Relaxed structures from a DFT study of Sc substituting for Al at the coincidence interface of Al3Sc(111) with Si-terminated 3C-SiC(111)

They can include metastable forms and reference structures, such as a clean host or a free molecule. Learned potentials proposed many of the starting structures, and made any amorphous part.

A periodic cell (Al71C52Sc25Si52), relaxed in r2SCAN with the first 42 atoms held:
200
Lattice="11.5584 0 0 -5.7792 10.0099 0 -5.7792 3.3366 24.418" pbc="T T T"
Si -1.353 5.386 20.948
Si -3.546 7.731 20.938
Si -0.467 8.432 20.938
Si -5.741 10.021 20.948
Si -2.613 10.748 20.938
Si 0.468 11.504 20.948
Si 0.934 3.042 20.951
Si 4.047 3.822 20.981
Si -4.425 4.646 20.951
Si 1.764 6.127 20.981
Si -6.657 6.952 20.981
Si 2.645 9.213 20.951
Si -7.988 12.307 20.989
C -3.136 5.917 21.523
C -0.034 6.62 21.521
C -5.331 8.262 21.521
C -2.209 8.97 21.458
C 0.899 9.693 21.523
C -4.389 11.3 21.523
C -1.26 12.028 21.521
C -0.912 3.6 21.637
C 2.263 4.311 21.634
C -6.189 5.163 21.634
C 3.079 7.427 21.634
C -7.508 10.533 21.637
C -9.764 12.778 21.637
Sc -5.177 3.928 23.545
Al -2.055 3.921 23.535
Sc 0.688 4.052 23.545
Al -0.542 6.639 23.52
Al -5.061 8.692 23.52
Sc -7.916 8.92 23.545
Al -6.658 11.362 23.535
Al -9.471 11.628 23.535
Al -1.023 11.58 23.52
Al 3.391 4.073 23.639
Al -6.547 6.259 23.639
Al -3.393 6.317 23.55
Al 2.309 6.569 23.639
Al 0.681 9.271 23.55
Al -3.914 11.323 23.55
Sc -2.209 8.97 23.655
Al -0.751 6.426 1.448
Al -5.121 8.967 1.444
Al -0.74 1.408 1.517
Al 2.156 1.402 1.454
Al 5.046 1.472 1.454
Al 7.862 1.457 1.521
Sc 0.734 3.872 1.458
Al -2.174 3.994 1.52
Al 3.631 3.953 1.517
Sc 6.516 4.033 1.462
Al 2.107 6.412 1.519
Al -3.614 6.498 1.456
Al 4.996 6.5 1.516
Sc -2.2 8.957 1.489
Al 0.635 8.971 1.46
Sc 3.482 8.961 1.461
Al 0.702 2.273 3.827
Sc 3.595 2.264 3.828
Sc 9.363 2.271 3.816
Al -0.743 4.771 3.848
Al 7.927 4.791 3.842
Al -2.196 7.276 3.847
Sc 0.679 7.275 3.817
Sc 6.476 7.293 3.812
Al -3.639 9.781 3.838
Al -0.745 9.786 3.845
Al 2.115 9.782 3.842
Al 5.009 9.772 3.845
Al 6.475 2.283 3.856
Al 2.151 4.77 3.858
Al 5.03 4.791 3.862
Al 3.571 7.278 3.864
Al -0.75 3.123 6.182
Al 2.153 3.123 6.216
Al 5.032 3.096 6.223
Al 7.909 3.096 6.178
Sc -2.207 5.614 6.23
Al 0.693 5.605 6.217
Al 6.465 5.61 6.22
Al -3.633 8.118 6.209
Al -0.747 8.091 6.202
Al 2.15 8.092 6.207
Al 5.042 8.111 6.225
Al -2.192 10.607 6.221
Sc 0.688 10.58 6.241
Al 3.599 10.594 6.185
Sc -5.062 10.659 6.173
Sc 3.588 5.598 6.262
Al 7.928 1.39 8.522
Al -0.708 1.45 8.508
Al -2.221 3.933 8.513
Al 5.053 1.405 8.627
Al 2.186 1.467 8.636
Al 3.586 3.919 8.634
Sc 6.461 3.859 8.567
Sc 0.666 3.972 8.571
Al -0.769 6.418 8.613
Al 2.14 6.419 8.63
Al 5.036 6.414 8.65
Sc -2.105 8.93 8.564
Al 0.726 8.886 8.639
Sc 3.576 8.935 8.58
Al -3.664 6.395 8.664
Sc -5.029 8.925 8.656
Sc -2.181 2.242 10.714
Al 6.565 2.115 10.933
Al -0.912 4.757 10.939
Al -2.322 7.272 10.942
Al 0.71 2.401 11.003
Al -3.736 4.657 10.994
Al 4.983 4.724 10.952
Al 2.152 4.774 10.977
Sc 0.629 7.167 11.036
Al 3.611 7.222 10.979
Al -0.674 9.661 10.978
Al 2.266 9.693 11.014
Al -6.411 9.883 10.987
Al -3.598 9.867 10.979
Sc 3.718 2.247 11.076
Sc -5.135 7.269 11.147
Si -2.221 2.312 13.408
Si 0.878 3.039 13.45
Si 4.005 3.881 13.437
Si -4.405 4.638 13.447
Si -1.276 5.369 13.44
Si 1.821 6.148 13.441
Si -3.469 7.667 13.443
Si -0.432 8.556 13.429
Si -2.754 10.718 13.436
Si 0.447 11.595 13.436
Si 4.862 6.918 13.461
Si 2.647 9.279 13.465
Si -5.835 9.988 13.456
C 4.398 2.045 13.979
C 0.034 6.711 13.998
C -5.307 8.176 14.013
C 7.549 2.847 14.095
C -0.864 3.594 14.102
C 2.23 4.357 14.062
C 5.341 5.133 14.07
C -3.05 5.893 14.077
C 3.113 7.452 14.078
C -2.212 8.98 14.072
C 0.879 9.806 14.087
C -7.573 10.513 14.123
C -4.482 11.254 14.09
Si 0.026 6.692 15.938
Si -5.315 8.185 15.942
Si -1.358 12.058 15.931
Si -3.999 2.821 15.967
Si -0.881 3.594 15.97
Si 2.226 4.366 15.963
Si 5.337 5.12 15.967
Si -3.082 5.887 15.966
Si 3.128 7.444 15.972
Si -2.214 8.978 15.963
Si 0.896 9.777 15.969
Si -7.553 10.521 15.98
Si -4.462 11.278 15.97
C -1.756 7.184 16.548
C -0.89 10.272 16.548
C 2.66 2.565 16.555
C 5.765 3.32 16.558
C -2.661 4.096 16.578
C 0.455 4.893 16.561
C 3.564 5.643 16.575
C -4.876 6.395 16.558
C 1.352 7.966 16.559
C -7.087 8.712 16.567
C -3.996 9.48 16.551
C 2.233 11.038 16.584
C -6.222 11.809 16.584
Si -1.769 7.179 18.445
Si -3.988 9.49 18.446
Si -0.879 10.258 18.445
Si 2.679 2.561 18.457
Si 5.78 3.31 18.457
Si -2.661 4.091 18.463
Si 0.446 4.885 18.458
Si 3.567 5.639 18.471
Si -4.881 6.407 18.458
Si 1.345 7.949 18.459
Si -7.083 8.72 18.461
Si 2.24 11.032 18.466
Si -6.218 11.807 18.466
C -3.554 7.689 19.035
C -0.428 8.455 19.034
C -2.653 10.781 19.035
C 0.891 3.093 19.064
C 4.014 3.845 19.081
C -4.447 4.59 19.063
C -1.341 5.375 19.053
C 1.791 6.149 19.081
C -6.661 6.921 19.082
C 2.701 9.232 19.065
C -5.763 10.021 19.055
C 0.469 11.528 19.055
C -7.991 12.312 19.093

A periodic cell (Al71C52Sc25Si52), relaxed in r2SCAN with the first 42 atoms held:
200
Lattice="11.5584 0 0 -5.7792 10.0099 0 -5.7792 3.3366 24.418" pbc="T T T"
Si -1.353 5.386 20.948
Si -3.546 7.731 20.938
Si -0.467 8.432 20.938
Si -5.741 10.021 20.948
Si -2.613 10.748 20.938
Si 0.468 11.504 20.948
Si 0.934 3.042 20.951
Si 4.047 3.822 20.981
Si -4.425 4.646 20.951
Si 1.764 6.127 20.981
Si -6.657 6.952 20.981
Si 2.645 9.213 20.951
Si -7.988 12.307 20.989
C -3.136 5.917 21.523
C -0.034 6.62 21.521
C -5.331 8.262 21.521
C -2.209 8.97 21.458
C 0.899 9.693 21.523
C -4.389 11.3 21.523
C -1.26 12.028 21.521
C -0.912 3.6 21.637
C 2.263 4.311 21.634
C -6.189 5.163 21.634
C 3.079 7.427 21.634
C -7.508 10.533 21.637
C -9.764 12.778 21.637
Sc -5.177 3.928 23.545
Al -2.055 3.921 23.535
Sc 0.688 4.052 23.545
Al -0.542 6.639 23.52
Al -5.061 8.692 23.52
Sc -7.916 8.92 23.545
Al -6.658 11.362 23.535
Al -9.471 11.628 23.535
Al -1.023 11.58 23.52
Al 3.391 4.073 23.639
Al -6.547 6.259 23.639
Al -3.393 6.317 23.55
Al 2.309 6.569 23.639
Al 0.681 9.271 23.55
Al -3.914 11.323 23.55
Sc -2.209 8.97 23.655
Al 5.039 1.497 1.448
Al -0.759 6.45 1.449
Al -0.745 1.429 1.521
Al 2.143 1.426 1.46
Al 7.856 1.481 1.52
Sc 0.726 3.893 1.462
Al -2.181 4.017 1.518
Al 3.62 3.98 1.522
Sc 6.508 4.059 1.46
Al 2.099 6.436 1.519
Al -3.621 6.524 1.457
Al 4.989 6.527 1.52
Al -5.131 8.992 1.451
Sc -2.209 8.986 1.49
Al 0.627 8.993 1.456
Sc 3.477 8.983 1.465
Al 0.687 2.308 3.846
Sc 3.581 2.31 3.818
Sc 9.349 2.325 3.815
Al -0.752 4.813 3.848
Al 7.912 4.838 3.835
Al -2.21 7.333 3.835
Sc 0.665 7.32 3.822
Sc 6.461 7.339 3.832
Al -3.66 9.832 3.847
Al -0.758 9.834 3.843
Al 2.107 9.831 3.848
Al 6.462 2.337 3.856
Al 2.14 4.814 3.859
Al 5.014 4.838 3.859
Al 3.556 7.319 3.866
Al 5.002 9.825 3.857
Al -0.762 3.185 6.202
Al 2.129 3.177 6.201
Al 5.007 3.158 6.215
Al 7.881 3.174 6.192
Sc -2.223 5.729 6.184
Al 0.671 5.674 6.222
Al 6.455 5.667 6.229
Al -3.665 8.19 6.219
Al -0.765 8.179 6.21
Al 2.134 8.168 6.212
Al 5.016 8.179 6.223
Sc 0.669 10.649 6.232
Sc -5.075 10.679 6.231
Al -2.206 10.674 6.209
Al 3.576 10.679 6.188
Sc 3.571 5.67 6.266
Al -0.71 1.539 8.533
Al 7.884 1.475 8.537
Al 2.16 1.534 8.629
Al 5.017 1.466 8.612
Sc -2.262 4.032 8.613
Al 3.56 4.009 8.624
Sc 6.353 3.965 8.59
Sc 0.729 4.064 8.581
Al -0.774 6.542 8.606
Al 2.133 6.545 8.625
Al 5.009 6.541 8.633
Al -3.734 6.552 8.625
Al -5.084 9.049 8.617
Sc -2.212 9.021 8.564
Al 0.696 8.988 8.627
Sc 3.616 9.035 8.565
Sc -2.211 2.358 10.791
Al 6.517 2.181 10.941
Al -2.32 7.346 10.947
Al -6.452 10.003 10.935
Sc 3.675 2.343 11.022
Al 0.699 2.473 10.987
Al -3.811 4.821 11.006
Al -0.893 4.921 10.968
Al 2.146 4.919 10.966
Al 4.95 4.87 10.992
Sc 0.66 7.311 11.017
Al 3.593 7.352 10.952
Al -0.709 9.769 10.96
Al 2.238 9.812 10.993
Al -3.587 9.955 10.957
Sc -5.157 7.485 11.07
Si 4.013 3.854 13.437
Si -4.367 4.585 13.45
Si 1.807 6.12 13.436
Si 4.881 6.876 13.431
Si -3.46 7.631 13.427
Si -0.437 8.52 13.426
Si 2.651 9.239 13.445
Si -5.807 9.948 13.436
Si -2.723 10.717 13.421
Si 0.45 11.572 13.445
Si -2.208 2.255 13.453
Si 0.882 3.008 13.45
Si -1.271 5.33 13.453
C 4.416 2.029 14.008
C 0.031 6.678 14.017
C -5.296 8.143 13.987
C 7.566 2.801 14.115
C -0.858 3.552 14.114
C 2.23 4.329 14.06
C 5.366 5.101 14.056
C -3.041 5.864 14.085
C 3.121 7.414 14.055
C -2.209 8.96 14.062
C 0.885 9.773 14.078
C -7.554 10.463 14.111
C -4.47 11.224 14.075
Si 0.026 6.67 15.942
Si -5.307 8.162 15.932
Si -1.347 12.041 15.939
Si -3.99 2.795 15.98
Si -0.875 3.567 15.98
Si 2.228 4.344 15.96
Si 5.351 5.098 15.958
Si -3.074 5.869 15.967
Si 3.134 7.418 15.958
Si -2.208 8.96 15.955
Si 0.902 9.752 15.965
Si -7.541 10.489 15.978
Si -4.454 11.255 15.963
C -3.992 9.46 16.544
C -0.883 10.252 16.548
C 2.663 2.546 16.555
C 5.775 3.303 16.563
C -2.655 4.076 16.584
C 0.459 4.872 16.564
C 3.572 5.621 16.564
C -4.87 6.377 16.554
C -1.753 7.168 16.551
C 1.359 7.944 16.555
C -7.08 8.686 16.56
C 2.243 11.011 16.583
C -6.215 11.782 16.583
Si -1.766 7.17 18.445
Si -3.986 9.478 18.443
Si -0.875 10.245 18.444
Si 2.681 2.549 18.456
Si 5.784 3.301 18.459
Si -2.657 4.08 18.467
Si 0.449 4.872 18.459
Si 3.571 5.626 18.466
Si -4.878 6.397 18.456
Si 1.35 7.936 18.456
Si -7.079 8.705 18.459
Si 2.245 11.016 18.466
Si -6.215 11.792 18.466
C -3.553 7.68 19.034
C -0.423 8.445 19.034
C -2.65 10.771 19.033
C 0.892 3.081 19.064
C 4.016 3.835 19.079
C -4.444 4.582 19.064
C -1.339 5.366 19.055
C 1.795 6.138 19.079
C -6.658 6.91 19.08
C 2.706 9.219 19.064
C -5.761 10.009 19.054
C 0.473 11.518 19.054
C -7.988 12.301 19.092

A slab (Al71C52Sc25Si52, net moment 4 μB), relaxed in r2SCAN with the first 42 atoms held:
200
Lattice="11.5584 0 0 -5.7792 10.0099 0 0 0 35.03" pbc="T T F"
Si 0.038 0.011 13.966
Si 3.166 0.738 13.956
Si 6.247 1.494 13.966
Si 9.35 2.297 14.007
Si 0.934 3.042 13.97
Si 4.047 3.822 13.999
Si 7.133 4.646 13.97
Si -1.353 5.386 13.966
Si 1.764 6.127 13.999
Si 4.901 6.952 13.999
Si -3.546 7.731 13.956
Si -0.467 8.432 13.956
Si 2.645 9.213 13.97
C 1.39 1.29 14.541
C 4.519 2.018 14.539
C -3.136 5.917 14.541
C -0.034 6.62 14.539
C 6.227 8.263 14.539
C -2.209 8.97 14.476
C 0.899 9.693 14.541
C 9.83 0.523 14.655
C 7.574 2.768 14.655
C -0.912 3.6 14.655
C 2.263 4.312 14.652
C 5.369 5.163 14.652
C 3.079 7.427 14.652
Al 4.756 1.57 16.538
Al -0.542 6.639 16.538
Al 6.497 8.692 16.538
Al 1.865 1.313 16.568
Al 10.68 1.352 16.554
Al 7.867 1.618 16.554
Al -2.055 3.921 16.554
Sc 6.381 3.928 16.563
Sc 0.688 4.052 16.563
Al -3.393 6.317 16.568
Sc 3.642 8.921 16.563
Al 0.681 9.271 16.568
Al 3.391 4.073 16.657
Al 5.011 6.259 16.657
Al 2.309 6.569 16.657
Sc -2.209 8.97 16.673
Sc 5.348 5.121 4.677
Si 3.984 3.812 6.439
Si 7.163 4.592 6.439
Si 4.896 6.955 6.438
Si 3.125 0.755 6.503
Si 6.234 1.54 6.51
Si 9.345 2.291 6.509
Si 0.902 3.074 6.516
Si -1.318 5.373 6.506
Si 1.811 6.148 6.511
Si -3.553 7.669 6.512
Si -0.433 8.454 6.499
Si 2.683 9.23 6.505
Si -5.761 9.998 6.51
C 9.798 0.499 7.085
C 1.347 1.278 7.078
C 4.451 2.032 7.086
C 7.578 2.802 7.091
C -0.878 3.577 7.079
C 2.225 4.352 7.089
C 5.348 5.12 7.088
C -3.085 5.885 7.086
C 0.023 6.661 7.067
C 3.125 7.443 7.091
C 6.241 8.211 7.085
C -2.216 8.964 7.063
C 0.9 9.744 7.066
Si 9.798 0.499 8.988
Si 1.349 1.277 8.983
Si 4.458 2.041 8.98
Si 7.569 2.807 8.985
Si -0.878 3.583 8.984
Si 2.235 4.357 8.985
Si 5.346 5.117 8.952
Si -3.101 5.886 8.981
Si 0.015 6.663 8.977
Si 3.133 7.43 8.986
Si 6.241 8.2 8.98
Si -2.211 8.97 8.972
Si 0.905 9.738 8.978
C 4.907 0.241 9.57
C 8.023 1.009 9.585
C -0.432 1.791 9.585
C 2.68 2.564 9.586
C 5.79 3.32 9.583
C 8.899 4.087 9.586
C 0.454 4.869 9.586
C 3.572 5.634 9.589
C 6.676 6.397 9.581
C -1.766 7.172 9.57
C 1.356 7.942 9.582
C 4.466 8.713 9.588
C -3.986 9.49 9.573
Si 4.91 0.234 11.465
Si 8.024 1.011 11.479
Si -0.434 1.791 11.48
Si 2.688 2.558 11.481
Si 5.793 3.312 11.476
Si 8.9 4.087 11.479
Si 0.446 4.871 11.481
Si 3.572 5.634 11.485
Si 6.676 6.406 11.475
Si -1.774 7.174 11.465
Si 1.347 7.937 11.48
Si 4.472 8.72 11.482
Si -3.981 9.493 11.466
C 0.018 0.01 12.071
C 3.135 0.768 12.056
C 6.256 1.513 12.07
C 9.35 2.297 12.104
C 0.894 3.084 12.085
C 4.023 3.842 12.099
C 7.117 4.591 12.084
C -1.341 5.369 12.071
C 1.793 6.139 12.098
C 4.897 6.92 12.099
C -3.555 7.689 12.054
C -0.426 8.444 12.056
C 2.701 9.226 12.085
Al 0.628 2.307 18.891
Sc 3.477 2.3 18.895
Al 6.431 2.309 18.887
Sc 9.351 2.298 18.924
Al 7.924 4.748 18.894
Al -0.739 4.821 18.886
Sc 6.507 7.219 18.893
Sc 0.731 7.383 18.9
Al 2.162 9.849 18.892
Al 5.022 9.772 18.885
Al -0.785 9.854 18.949
Al 2.079 4.806 18.96
Al 5.036 4.755 18.962
Al -2.154 7.299 18.95
Al 3.602 7.341 18.96
Al -3.681 9.761 18.95
Sc 0.667 0.624 21.246
Al 3.558 0.627 21.291
Sc 6.465 0.643 21.252
Al 9.353 0.623 21.282
Al -0.758 3.138 21.282
Al 2.104 3.137 21.275
Al 5.007 3.128 21.284
Al 7.899 3.135 21.281
Sc -2.192 5.626 21.252
Sc 3.568 5.637 21.269
Al 6.47 5.613 21.275
Al 0.683 5.652 21.294
Al -3.642 8.125 21.291
Al 5.026 8.13 21.284
Al -0.756 8.151 21.298
Al 2.138 8.154 21.285
Al -0.77 1.464 23.642
Al 2.12 1.465 23.635
Al 5.028 1.458 23.648
Al 7.904 1.467 23.641
Al -2.204 3.967 23.641
Al 3.573 3.959 23.626
Al -3.634 6.463 23.649
Al 5.026 6.47 23.625
Al -5.102 8.971 23.632
Sc 0.68 3.969 23.653
Sc 6.466 3.966 23.654
Al -0.757 6.475 23.661
Al 2.126 6.474 23.661
Sc -2.209 8.975 23.662
Al 0.68 8.973 23.66
Sc 3.568 8.974 23.653
Sc 3.572 2.301 25.944
Sc 6.462 7.305 25.943
Sc 9.348 2.302 25.976
Al 2.124 4.776 26.035
Al 5.05 4.784 26.03
Al 3.593 7.32 26.034
Al -3.657 9.811 26.029
Al 4.98 9.787 26.047
Al 0.681 2.344 26.05
Al 6.462 2.322 26.06
Al -0.75 4.803 26.052
Al 7.888 4.791 26.063
Al -2.213 7.337 26.06
Sc 0.684 7.305 26.059
Al -0.793 9.799 26.059
Al 2.133 9.796 26.052
Sc 0.673 0.638 28.331
Sc 3.627 5.606 28.331
Sc 6.459 0.591 28.364
Al 0.766 5.452 28.427
Sc -2.171 5.66 28.365
Al 2.33 8.161 28.425
Al 9.357 0.635 28.511
Al 3.528 0.675 28.46
Al -0.761 3.128 28.509
Al 2.141 3.112 28.494
Al 5.08 3.123 28.476
Al 7.903 3.138 28.517
Al 6.506 5.592 28.481
Al 5.045 8.139 28.492
Al -3.711 8.156 28.46

A slab (Al71C52Sc25Si52, net moment 0.2 μB), relaxed in r2SCAN with the first 42 atoms held:
200
Lattice="11.5584 0 0 -5.7792 10.0099 0 0 0 35.03" pbc="T T F"
Si 0.038 0.011 13.966
Si 3.166 0.738 13.956
Si 6.247 1.494 13.966
Si 9.35 2.297 14.007
Si 0.934 3.042 13.97
Si 4.047 3.822 13.999
Si 7.133 4.646 13.97
Si -1.353 5.386 13.966
Si 1.764 6.127 13.999
Si 4.901 6.952 13.999
Si -3.546 7.731 13.956
Si -0.467 8.432 13.956
Si 2.645 9.213 13.97
C 1.39 1.29 14.541
C 4.519 2.018 14.539
C -3.136 5.917 14.541
C -0.034 6.62 14.539
C 6.227 8.263 14.539
C -2.209 8.97 14.476
C 0.899 9.693 14.541
C 9.83 0.523 14.655
C 7.574 2.768 14.655
C -0.912 3.6 14.655
C 2.263 4.312 14.652
C 5.369 5.163 14.652
C 3.079 7.427 14.652
Al 4.756 1.57 16.538
Al -0.542 6.639 16.538
Al 6.497 8.692 16.538
Al 1.865 1.313 16.568
Al 10.68 1.352 16.554
Al 7.867 1.618 16.554
Al -2.055 3.921 16.554
Sc 6.381 3.928 16.563
Sc 0.688 4.052 16.563
Al -3.393 6.317 16.568
Sc 3.642 8.921 16.563
Al 0.681 9.271 16.568
Al 3.391 4.073 16.657
Al 5.011 6.259 16.657
Al 2.309 6.569 16.657
Sc -2.209 8.97 16.673
Si 3.124 0.758 6.498
Si 6.238 1.525 6.497
Si 9.356 2.296 6.506
Si 0.903 3.071 6.503
Si 4.009 3.841 6.501
Si 7.128 4.599 6.502
Si -1.32 5.377 6.503
Si 1.789 6.153 6.501
Si 4.908 6.91 6.501
Si -3.543 7.683 6.499
Si -0.434 8.456 6.501
Si 2.686 9.226 6.498
Si -5.762 9.995 6.501
C 9.798 0.501 7.078
C 1.346 1.277 7.077
C 4.457 2.045 7.073
C 7.576 2.803 7.077
C -0.875 3.586 7.082
C 2.233 4.359 7.08
C 5.352 5.114 7.08
C -3.101 5.888 7.077
C 0.011 6.665 7.079
C 3.132 7.429 7.077
C 6.238 8.199 7.076
C -2.212 8.973 7.072
C 0.904 9.736 7.073
Si 9.799 0.502 8.98
Si 1.347 1.278 8.979
Si 4.459 2.041 8.976
Si 7.573 2.804 8.979
Si -0.878 3.586 8.982
Si 2.235 4.358 8.983
Si 5.348 5.115 8.982
Si -3.103 5.889 8.979
Si 0.012 6.664 8.98
Si 3.133 7.429 8.98
Si 6.239 8.201 8.978
Si -2.21 8.972 8.973
Si 0.907 9.736 8.976
C 4.908 0.243 9.569
C 8.023 1.008 9.582
C -0.432 1.793 9.583
C 2.68 2.564 9.582
C 5.793 3.318 9.584
C 8.898 4.089 9.583
C 0.456 4.87 9.586
C 3.573 5.633 9.59
C 6.675 6.399 9.584
C -1.769 7.172 9.572
C 1.357 7.94 9.583
C 4.465 8.714 9.584
C -3.988 9.489 9.571
Si 4.91 0.235 11.464
Si 8.024 1.012 11.477
Si -0.434 1.792 11.477
Si 2.688 2.557 11.479
Si 5.795 3.309 11.48
Si 8.9 4.087 11.478
Si 0.447 4.87 11.481
Si 3.571 5.634 11.489
Si 6.677 6.408 11.48
Si -1.775 7.174 11.465
Si 1.348 7.937 11.479
Si 4.471 8.721 11.48
Si -3.982 9.493 11.465
C 0.017 0.01 12.07
C 3.135 0.768 12.054
C 6.256 1.513 12.07
C 9.35 2.297 12.102
C 0.894 3.084 12.084
C 4.023 3.842 12.098
C 7.117 4.591 12.084
C -1.341 5.368 12.071
C 1.794 6.138 12.099
C 4.897 6.921 12.099
C -3.556 7.69 12.055
C -0.426 8.444 12.054
C 2.701 9.226 12.084
Al 0.628 2.307 18.892
Sc 3.477 2.301 18.896
Al 6.43 2.31 18.889
Sc 9.351 2.297 18.923
Al 7.925 4.748 18.895
Al -0.739 4.822 18.886
Sc 6.507 7.219 18.893
Sc 0.73 7.384 18.899
Al 2.161 9.849 18.892
Al 5.023 9.772 18.885
Al 2.079 4.807 18.961
Al 5.036 4.755 18.961
Al -2.154 7.301 18.953
Al 3.601 7.342 18.96
Al -3.68 9.759 18.95
Al -0.786 9.852 18.953
Sc 0.669 0.624 21.246
Al 3.559 0.623 21.293
Sc 6.463 0.641 21.255
Al 9.354 0.621 21.277
Al -0.756 3.14 21.277
Al 2.108 3.134 21.277
Al 5.006 3.127 21.285
Al 7.901 3.134 21.277
Sc -2.191 5.629 21.255
Sc 3.57 5.637 21.269
Al 6.471 5.615 21.277
Al 0.685 5.652 21.294
Al -3.638 8.127 21.293
Al -0.754 8.15 21.302
Al 5.031 8.129 21.286
Al 2.139 8.153 21.285
Al -0.764 1.463 23.634
Al 2.124 1.458 23.64
Al 5.019 1.462 23.645
Al 7.908 1.469 23.628
Al -2.203 3.964 23.628
Sc 0.683 3.964 23.648
Al 3.57 3.964 23.635
Sc 6.462 3.969 23.648
Al -3.642 6.469 23.646
Al 5.021 6.471 23.634
Al -5.093 8.971 23.638
Sc 3.575 8.975 23.649
Al -0.757 6.47 23.669
Al 2.124 6.475 23.651
Sc -2.201 8.97 23.681
Al 0.684 8.976 23.669
Al 0.685 2.319 26.04
Sc 3.571 2.305 25.955
Al 6.458 2.33 26.032
Sc 9.346 2.304 25.952
Al -0.741 4.778 26.036
Al 2.105 4.773 26.048
Al 5.03 4.796 26.037
Al 7.879 4.791 26.033
Sc 0.699 7.298 26.029
Al 3.587 7.341 26.049
Sc 6.459 7.305 25.956
Al 2.161 9.801 26.039
Al 5.004 9.798 26.037
Al -2.197 7.342 26.116
Al -3.625 9.793 26.051
Al -0.787 9.784 26.116
Sc 0.714 0.615 28.335
Sc 6.505 0.687 28.344
Sc -2.232 5.574 28.343
Sc 3.554 5.649 28.339
Al 3.605 0.699 28.499
Al 9.411 0.652 28.479
Al -0.75 3.074 28.477
Al 2.116 3.131 28.484
Al 7.888 3.147 28.46
Al 5.048 3.19 28.454
Al 0.656 5.479 28.48
Al 6.431 5.586 28.459
Al -3.694 8.079 28.499
Al 2.251 8.244 28.48
Al 5.016 8.153 28.485
Sc -0.738 8.127 28.841
